Relaxed point defects in AlMn2Fe5 (P4/mmm)

Each is one defect in a periodic cell, named by the atoms that it adds and removes. Nearby atoms may have rearranged, and its site needn't be the most stable one. Unless it was free, the lattice is the bulk crystal's, which may come from another functional.

One Fe vacancy (Al8Fe39Mn16, net moment 85.5 μB), relaxed in r2SCAN:
63
Lattice="0 7.3475 -7.2198 7.3475 0 -7.2198 0 -7.3475 -7.2198" pbc="T T T"
Fe 5.504 -0.018 -19.815
Fe 5.505 -1.823 -18.052
Fe 5.52 -3.664 -16.254
Fe 5.5 0.025 -16.271
Mn 5.55 -5.511 -14.398
Al 3.678 -3.676 -14.427
Mn 5.511 -1.825 -14.435
Al 3.669 0.002 -14.427
Mn 1.798 1.837 -14.398
Mn 5.509 1.837 -14.426
Al 3.669 3.671 -14.427
Mn 5.511 5.499 -14.435
Fe 3.682 -5.511 -12.608
Fe 1.83 -3.677 -12.605
Fe 5.504 -3.656 -12.596
Fe 0 -1.836 -12.61
Fe 3.674 -1.837 -12.607
Fe 1.844 -0.018 -12.596
Fe 5.517 0.003 -12.605
Fe 3.666 1.837 -12.608
Fe 1.844 3.692 -12.596
Fe 5.517 3.671 -12.605
Fe 3.674 5.511 -12.607
Mn 0 0.056 -10.887
Fe 1.824 -5.511 -10.81
Fe 5.504 -5.511 -10.847
Mn 0 -3.666 -10.814
Mn 3.657 -3.682 -10.825
Fe 5.505 -1.851 -10.832
Fe 1.843 -1.823 -10.832
Mn 3.691 0.008 -10.825
Fe 1.844 1.837 -10.847
Fe 5.524 1.837 -10.81
Mn 3.691 3.665 -10.825
Fe 1.843 5.497 -10.832
Fe 5.5 -3.698 -9.051
Fe 0 -1.79 -9.064
Fe 1.848 0.025 -9.051
Fe 0 1.837 -9.051
Fe 1.848 3.649 -9.051
Fe 0 5.464 -9.064
Fe 3.644 -5.511 -9.017
Fe 1.827 -3.664 -9.035
Fe 3.674 -1.837 -9.035
Fe 5.52 -0.01 -9.035
Fe 3.704 1.837 -9.017
Fe 3.674 5.511 -9.035
Al 0 -3.653 -7.216
Mn 1.837 -1.825 -7.216
Al 0 0.009 -7.218
Al 3.678 0.002 -7.207
Mn 1.838 1.837 -7.206
Al 0 3.665 -7.218
Mn 1.837 5.499 -7.216
Al 0 7.326 -7.216
Fe 0 -1.837 -5.39
Fe 1.83 0.003 -5.385
Fe 0 1.837 -5.379
Mn 0 -3.73 -3.667
Mn 0 -0.008 -3.595
Mn 3.657 0.008 -3.605
Fe 1.827 -0.01 -1.815
Fe 0 1.837 -1.804
